Relaxed structures: Pm-3m RuAl(110) on Pm-3m FeNi3(110)

3 cells of RuAl(110) on 2 of FeNi3(110), with [1-11] along [1-10]; the film is strained by −3.9% and −3.9% in the plane and +2.9% along its normal. The learned potential PET-MAD placed the film on the substrate, for up to three pairs of terminations. DFT then relaxed up to 6 Å on each side of the interface, with the rest of the substrate held and the rest of the film rigid, and the same atoms of each slab alone.

The interface (18 Al, 10 Fe, 30 Ni and 18 Ru atoms), relaxed in r2SCAN+rVV10:
76
Lattice="0 4.9563 0 -7.0092 0 0 0 0 38.4" pbc="T T F"
Ni -5.257 1.239 7.221
Ni -1.752 1.239 7.221
Ni -5.257 3.717 7.221
Ni -1.752 3.717 7.221
Fe -3.505 0 8.46
Fe 0 0 8.46
Ni -3.505 2.478 8.46
Ni 0 2.478 8.46
Ni -5.257 1.239 9.7
Ni -1.752 1.239 9.7
Ni -5.257 3.717 9.7
Ni -1.752 3.717 9.7
Ni -3.505 0 10.939
Ni 0 0 10.939
Fe -3.505 2.478 10.939
Fe 0 2.478 10.939
Ni -5.257 1.239 12.178
Ni -1.752 1.239 12.178
Ni -5.257 3.717 12.178
Ni -1.752 3.717 12.178
Fe -7.007 0 13.413
Fe -3.507 0 13.413
Ni -7.007 2.477 13.418
Ni -3.506 2.479 13.418
Ni -1.755 1.236 14.644
Ni -1.75 3.72 14.644
Ni -5.255 1.24 14.659
Ni -5.259 3.716 14.659
Ni -3.522 0.007 15.873
Fe -7.006 2.46 15.905
Fe -3.509 2.495 15.905
Ni -6.992 4.949 15.874
Ni -1.762 1.232 17.108
Ni -1.743 3.724 17.108
Ni -5.252 1.254 17.191
Ni -5.263 3.701 17.191
Fe -0.015 0.109 18.3
Ni -3.45 2.404 18.327
Ni -0.055 2.553 18.329
Fe -3.491 4.847 18.299
Ru -5.251 2.482 20.107
Ru -2.889 0.838 20.403
Ru -0.598 4.122 20.41
Al -5.25 0.004 20.462
Al -0.565 1.642 20.525
Al -2.924 3.318 20.52
Al -4.093 1.671 22.531
Al -6.404 3.291 22.535
Al -1.745 0.003 22.619
Ru -6.409 0.82 22.569
Ru -1.745 2.481 22.612
Ru -4.089 4.142 22.566
Ru -2.925 0.837 24.735
Ru -5.249 2.48 24.709
Ru -0.565 4.125 24.736
Al -5.249 0.002 24.752
Al -0.575 1.643 24.758
Al -2.914 3.319 24.758
Al -1.745 0.003 26.903
Ru -6.417 0.829 26.918
Al -4.081 1.655 26.903
Ru -1.744 2.481 26.918
Al -6.418 3.307 26.903
Ru -4.08 4.133 26.918
Al -5.25 0.001 29.07
Ru -2.914 0.827 29.051
Al -0.577 1.653 29.07
Ru -5.25 2.479 29.051
Al -2.914 3.306 29.07
Ru -0.577 4.131 29.051
Ru -6.418 0.825 31.217
Al -4.082 1.652 31.193
Ru -1.746 2.477 31.217
Al -6.418 3.304 31.193
Ru -4.082 4.129 31.217
Al -1.746 4.956 31.193

The strained slab of Pm-3m RuAl(110) alone (18 Al and 18 Ru atoms), relaxed in r2SCAN+rVV10:
36
Lattice="0 4.9563 0 -7.0092 0 0 0 0 24" pbc="T T F"
Al -5.251 0.003 6.609
Ru -2.915 0.829 6.591
Al -0.578 1.654 6.609
Ru -5.251 2.481 6.592
Al -2.915 3.307 6.609
Ru -0.578 4.132 6.591
Al -1.747 0.002 8.755
Ru -6.419 0.828 8.757
Al -4.083 1.654 8.755
Ru -1.747 2.481 8.757
Al -6.419 3.307 8.755
Ru -4.083 4.133 8.757
Al -5.251 0.002 10.916
Ru -2.915 0.829 10.904
Al -0.578 1.655 10.916
Ru -5.251 2.481 10.905
Al -2.914 3.307 10.916
Ru -0.578 4.133 10.904
Al -1.747 0.003 13.071
Ru -6.419 0.829 13.086
Al -4.083 1.655 13.071
Ru -1.746 2.481 13.086
Al -6.42 3.307 13.071
Ru -4.082 4.133 13.086
Al -5.252 0.001 15.238
Ru -2.915 0.826 15.219
Al -0.579 1.653 15.238
Ru -5.252 2.478 15.219
Al -2.915 3.305 15.238
Ru -0.579 4.131 15.219
Ru -6.42 0.825 17.385
Al -4.084 1.651 17.361
Ru -1.747 2.477 17.385
Al -6.42 3.304 17.361
Ru -4.084 4.129 17.385
Al -1.747 4.956 17.361
